Relaxed structures from a DFT study of N on Ge's site next to P on Ge's site in Ge (Fd-3m); at the measured lattice

They can include metastable forms, forms that only their symmetry keeps from distorting, and reference structures, such as a clean host or a free molecule. Many lattices were held, and may come from another functional. Learned potentials proposed many of the starting structures, and made any amorphous part.

A supercell with the defect (214 Ge, 1 N and 1 P atoms), relaxed in r2SCAN:
216
Lattice="-16.9712 0.0001 0 -0.0001 16.9732 0 0 0 -16.9735" pbc="T T T"
Ge -10.629 0.702 -16.277
Ge -4.987 0.67 -16.304
Ge -7.779 3.518 -16.265
Ge -2.128 3.529 -16.269
Ge -16.271 6.358 -16.253
Ge -7.775 9.17 -16.263
Ge -10.618 12.012 -16.265
Ge -4.955 12.001 -16.277
Ge -7.794 14.836 -16.281
Ge -13.459 14.855 -16.263
Ge -2.14 14.85 -16.265
Ge -16.349 0.72 -16.184
Ge -13.462 3.535 -16.243
Ge -4.937 6.28 -16.184
Ge -10.598 6.355 -16.249
Ge -13.436 9.193 -16.249
Ge -2.122 9.167 -16.243
Ge -16.274 12.031 -16.249
Ge -12.032 2.119 -14.85
Ge -6.382 2.067 -14.872
Ge -9.199 10.587 -14.855
Ge -3.538 10.597 -14.85
Ge -12.042 13.431 -14.855
Ge -6.387 13.4 -14.876
Ge -9.229 16.243 -14.876
Ge -3.59 16.247 -14.872
Ge -14.888 4.94 -14.818
Ge -9.176 4.935 -14.843
Ge -0.718 7.742 -14.818
Ge -12.023 7.766 -14.842
Ge -6.354 7.755 -14.843
Ge -14.863 10.607 -14.842
Ge -0.722 13.454 -14.843
Ge -14.875 16.277 -14.843
Ge -0.845 2.133 -14.736
Ge -3.524 4.813 -14.736
Ge -7.815 0.671 -13.47
Ge -4.987 14.815 -13.47
Ge -13.452 0.712 -13.432
Ge -16.325 3.54 -13.376
Ge -10.609 3.526 -13.437
Ge -7.693 6.278 -13.422
Ge -2.118 6.304 -13.376
Ge -13.446 6.356 -13.427
Ge -16.273 9.184 -13.427
Ge -10.592 9.164 -13.428
Ge -4.945 9.177 -13.432
Ge -13.465 12.037 -13.428
Ge -7.79 12 -13.442
Ge -2.131 12.02 -13.437
Ge -10.629 14.841 -13.442
Ge -16.351 14.937 -13.422
Ge -2.476 0.815 -13.329
Ge -4.842 3.182 -13.329
N -3.962 1.695 -12.454
Ge -6.382 16.248 -12.073
Ge -14.862 2.131 -12.018
Ge -9.189 2.11 -12.037
Ge -6.243 4.809 -12.009
Ge -12.018 4.947 -12.022
Ge -9.144 7.73 -12.028
Ge -14.837 7.792 -12.013
Ge -3.527 7.767 -12.018
Ge -12.015 10.614 -12.026
Ge -6.36 10.597 -12.027
Ge -0.711 10.611 -12.021
Ge -9.194 13.436 -12.04
Ge -3.547 13.441 -12.037
Ge -14.899 13.486 -12.028
Ge -12.032 16.27 -12.027
Ge -0.849 16.386 -12.009
Ge -0.707 4.951 -11.874
Ge -4.839 0.818 -10.959
Ge -10.609 0.706 -10.617
Ge -16.324 0.771 -10.604
Ge -13.438 3.54 -10.603
Ge -7.785 3.53 -10.615
P -2.113 3.545 -10.595
Ge -4.886 6.305 -10.603
Ge -16.229 6.4 -10.558
Ge -10.599 6.359 -10.61
Ge -13.425 9.204 -10.601
Ge -7.756 9.167 -10.609
Ge -2.117 9.191 -10.603
Ge -16.27 12.031 -10.61
Ge -10.602 12.028 -10.611
Ge -4.951 12.021 -10.617
Ge -2.128 14.845 -10.615
Ge -13.462 14.874 -10.609
Ge -7.779 14.851 -10.625
Ge -6.245 2.138 -9.336
Ge -3.52 16.385 -9.336
Ge -12.018 2.125 -9.2
Ge -0.705 2.273 -9.193
Ge -9.186 4.949 -9.198
Ge -14.811 4.977 -9.169
Ge -3.384 4.954 -9.193
Ge -6.328 7.741 -9.206
Ge -12 7.79 -9.194
Ge -0.681 7.818 -9.169
Ge -14.839 10.63 -9.194
Ge -9.172 10.606 -9.204
Ge -3.532 10.612 -9.2
Ge -0.709 13.444 -9.198
Ge -12.024 13.457 -9.204
Ge -6.355 13.453 -9.211
Ge -14.889 16.302 -9.206
Ge -9.177 16.275 -9.211
Ge -7.696 0.722 -7.865
Ge -4.935 14.934 -7.865
Ge -13.446 0.717 -7.788
Ge -2.116 0.768 -7.839
Ge -10.598 3.534 -7.785
Ge -4.89 3.542 -7.839
Ge -13.402 6.383 -7.76
Ge -7.766 6.358 -7.786
Ge -16.246 9.227 -7.76
Ge -10.589 9.201 -7.777
Ge -4.94 9.184 -7.788
Ge -13.428 12.041 -7.777
Ge -7.764 12.03 -7.79
Ge -2.123 12.031 -7.785
Ge -16.272 14.864 -7.786
Ge -10.6 14.866 -7.79
Ge -16.23 3.589 -7.741
Ge -2.069 6.399 -7.741
Ge -14.837 2.134 -6.356
Ge -9.144 2.119 -6.417
Ge -3.529 2.129 -6.38
Ge -6.329 4.941 -6.404
Ge -12 4.952 -6.355
Ge -14.837 7.793 -6.354
Ge -9.174 7.779 -6.368
Ge -3.524 7.792 -6.356
Ge -12.012 10.618 -6.368
Ge -6.355 10.605 -6.38
Ge -0.706 10.63 -6.356
Ge -9.191 13.439 -6.382
Ge -14.85 13.456 -6.368
Ge -3.538 13.485 -6.417
Ge -12.025 16.275 -6.381
Ge -6.353 16.278 -6.394
Ge -0.717 16.301 -6.404
Ge -0.679 4.979 -6.323
Ge -16.273 0.718 -4.96
Ge -10.594 0.715 -4.981
Ge -4.945 0.712 -4.967
Ge -7.756 3.535 -4.976
Ge -2.117 3.54 -4.953
Ge -4.94 6.356 -4.96
Ge -7.764 9.193 -4.951
Ge -10.601 12.029 -4.954
Ge -4.942 12.036 -4.981
Ge -13.437 14.866 -4.951
Ge -7.775 14.855 -4.975
Ge -2.122 14.874 -4.976
Ge -13.426 3.544 -4.939
Ge -16.243 6.386 -4.912
Ge -10.588 6.366 -4.942
Ge -13.426 9.204 -4.941
Ge -2.113 9.203 -4.939
Ge -16.263 12.041 -4.942
Ge -6.365 13.431 -3.56
Ge -9.198 16.265 -3.56
Ge -12.014 2.121 -3.534
Ge -6.36 2.119 -3.549
Ge -0.711 2.125 -3.535
Ge -9.172 4.943 -3.54
Ge -3.533 4.946 -3.535
Ge -14.837 4.953 -3.514
Ge -12.013 7.778 -3.53
Ge -6.354 7.766 -3.541
Ge -0.705 7.792 -3.514
Ge -14.851 10.617 -3.53
Ge -9.19 10.603 -3.544
Ge -3.537 10.615 -3.534
Ge -12.027 13.44 -3.544
Ge -0.715 13.457 -3.54
Ge -14.863 16.276 -3.541
Ge -3.538 16.271 -3.549
Ge -13.465 0.715 -2.108
Ge -7.79 0.702 -2.144
Ge -2.132 0.707 -2.122
Ge -16.27 3.534 -2.112
Ge -10.602 3.533 -2.116
Ge -4.95 3.526 -2.122
Ge -13.427 6.367 -2.101
Ge -7.763 6.354 -2.113
Ge -2.123 6.359 -2.112
Ge -16.262 9.202 -2.101
Ge -10.602 9.19 -2.116
Ge -4.943 9.165 -2.108
Ge -13.439 12.028 -2.116
Ge -7.777 12.013 -2.132
Ge -2.124 12.027 -2.115
Ge -4.956 14.84 -2.144
Ge -16.275 14.867 -2.113
Ge -10.617 14.853 -2.132
Ge -14.897 2.118 -0.663
Ge -9.193 2.106 -0.711
Ge -3.548 2.109 -0.703
Ge -12.022 4.943 -0.687
Ge -6.355 4.934 -0.693
Ge -0.71 4.948 -0.702
Ge -3.54 7.732 -0.663
Ge -14.85 7.78 -0.689
Ge -9.19 7.764 -0.707
Ge -12.027 10.602 -0.707
Ge -6.366 10.588 -0.715
Ge -0.715 10.608 -0.687
Ge -14.865 13.44 -0.707
Ge -9.204 13.426 -0.72
Ge -3.551 13.436 -0.711
Ge -6.388 16.242 -0.747
Ge -12.042 16.265 -0.715
Ge -0.723 16.275 -0.693
